Relaxed surfaces of TiVC2 (R-3m)

Miller indices refer to the conventional cell with roughly a = 3.0 Å, c = 14.6 Å. A slab's termination, or an adsorbate's site, needn't be the most stable one. Unless it was free, the lattice is the bulk crystal's, which may come from another functional.

A (10-14) slab (14 C, 7 Ti and 7 V atoms), relaxed in PBEsol:
28
Lattice="2.9666 0 0 0 5.946 0 0 0 27.3524" pbc="T T F"
C 0 3.047 7.322
C 0 5.921 7.344
Ti 1.483 1.502 7.43
V 1.483 4.485 7.526
C 1.483 4.504 9.438
V 0 0.036 9.504
C 1.483 1.465 9.478
Ti 0 2.966 9.507
C 0 0.042 11.549
V 1.483 1.491 11.559
C 0 2.942 11.606
Ti 1.483 4.467 11.572
C 1.483 1.525 13.649
Ti 0 0 13.676
V 0 2.973 13.676
C 1.483 4.421 13.704
C 0 3.004 15.746
Ti 1.483 1.479 15.781
V 1.483 4.455 15.793
C 0 5.904 15.803
Ti 0 2.98 17.845
V 0 5.91 17.848
C 1.483 1.442 17.915
C 1.483 4.481 17.874
V 1.483 1.461 19.827
Ti 1.483 4.444 19.923
C 0 0.025 20.008
C 0 2.899 20.031
